Relaxed surfaces of ScZrP2 (I41/amd)

Miller indices refer to the conventional cell with roughly a = 5.3 Å, c = 10.6 Å. A slab's termination, or an adsorbate's site, needn't be the most stable one. Unless it was free, the lattice is the bulk crystal's, which may come from another functional.

A (001) slab (12 P, 6 Sc and 6 Zr atoms), relaxed in r2SCAN:
24
Lattice="5.2867 0 0 0 5.2867 0 0 0 28.3101" pbc="T T F"
P 2.643 0 7.42
P 0 2.643 7.401
Sc 2.643 2.643 7.636
Zr 0 0 7.684
Zr 0 2.643 10.138
P 0 0 10.205
Sc 2.643 0 10.164
P 2.643 2.643 10.18
Sc 0 0 12.822
P 2.643 0 12.81
P 0 2.643 12.831
Zr 2.643 2.643 12.828
P 0 0 15.479
Zr 2.643 0 15.482
Sc 0 2.643 15.488
P 2.643 2.643 15.501
P 2.643 0 18.13
P 0 2.643 18.106
Sc 2.643 2.643 18.146
Zr 0 0 18.172
Zr 0 2.643 20.626
Sc 2.643 0 20.674
P 0 0 20.909
P 2.643 2.643 20.89

A (100) slab (16 P, 8 Sc and 8 Zr atoms), relaxed in r2SCAN:
32
Lattice="5.2867 0 0 0 10.6281 0 0 0 22.9301" pbc="T T F"
P 0 2.664 7.403
P 2.643 5.319 7.397
P 0 7.966 7.397
P 2.643 10.621 7.403
Sc 0 0.01 7.616
Sc 2.643 2.647 7.616
Zr 0 5.308 7.687
Zr 2.643 7.978 7.687
Zr 2.643 -0.001 10.157
Zr 0 2.658 10.157
P 2.643 2.665 10.155
P 0 5.328 10.169
Sc 2.643 5.306 10.153
Sc 0 7.979 10.153
P 2.643 7.957 10.169
P 0 10.62 10.155
P 2.643 0.014 12.761
P 0 2.643 12.761
Sc 2.643 2.665 12.777
Zr 0 5.313 12.773
P 2.643 5.306 12.775
P 0 7.979 12.775
Zr 2.643 7.972 12.773
Sc 0 10.62 12.777
Zr 0 2.664 15.243
Zr 2.643 10.622 15.243
Sc 2.643 5.324 15.314
Sc 0 7.961 15.314
P 0 0.005 15.533
P 2.643 2.652 15.533
P 0 5.307 15.527
P 2.643 7.978 15.527
